Relaxed crystal structures

Cs2KLuF6 (Fm-3m), relaxed in r2SCAN:
{"group": "Fm-3m", "cell": {"a": 9.365}, "sites": [["Cs", "8c", 0.25, 0.25, 0.25], ["K", "4a", 0, 0, 0], ["Lu", "4b", 0.5, 0.5, 0.5], ["F", "24e", 0.2727, 0, 0]]}

Cs2RbLuF6 (Fm-3m), relaxed in r2SCAN:
{"group": "Fm-3m", "cell": {"a": 9.576}, "sites": [["Cs", "8c", 0.25, 0.25, 0.25], ["Rb", "4a", 0, 0, 0], ["Lu", "4b", 0.5, 0.5, 0.5], ["F", "24e", 0.278, 0, 0]]}

Cs2RbAlF6 (Fm-3m), relaxed in r2SCAN:
{"group": "Fm-3m", "cell": {"a": 9.033}, "sites": [["Cs", "8c", 0.25, 0.25, 0.25], ["Rb", "4a", 0, 0, 0], ["Al", "4b", 0.5, 0.5, 0.5], ["F", "24e", 0.2983, 0, 0]]}

Cs3LuF6 (Fm-3m), relaxed in r2SCAN:
{"group": "Fm-3m", "cell": {"a": 9.846}, "sites": [["Cs", "8c", 0.25, 0.25, 0.25], ["Cs", "4a", 0, 0, 0], ["Lu", "4b", 0.5, 0.5, 0.5], ["F", "24e", 0.2843, 0, 0]]}

CsRb2LuF6 (Fm-3m), relaxed in r2SCAN:
{"group": "Fm-3m", "cell": {"a": 9.783}, "sites": [["Rb", "8c", 0.25, 0.25, 0.25], ["Cs", "4a", 0, 0, 0], ["Lu", "4b", 0.5, 0.5, 0.5], ["F", "24e", 0.2833, 0, 0]]}

Cs2SbF7 (Fm-3m), relaxed in r2SCAN:
{"group": "Fm-3m", "cell": {"a": 9.43}, "sites": [["Cs", "8c", 0.25, 0.25, 0.25], ["F", "4a", 0, 0, 0], ["Sb", "4b", 0.5, 0.5, 0.5], ["F", "24e", 0.2986, 0, 0]]}

Cs2RbGaF6 (Fm-3m), relaxed in r2SCAN:
{"group": "Fm-3m", "cell": {"a": 9.155}, "sites": [["Cs", "8c", 0.25, 0.25, 0.25], ["Rb", "4a", 0, 0, 0], ["Ga", "4b", 0.5, 0.5, 0.5], ["F", "24e", 0.2922, 0, 0]]}
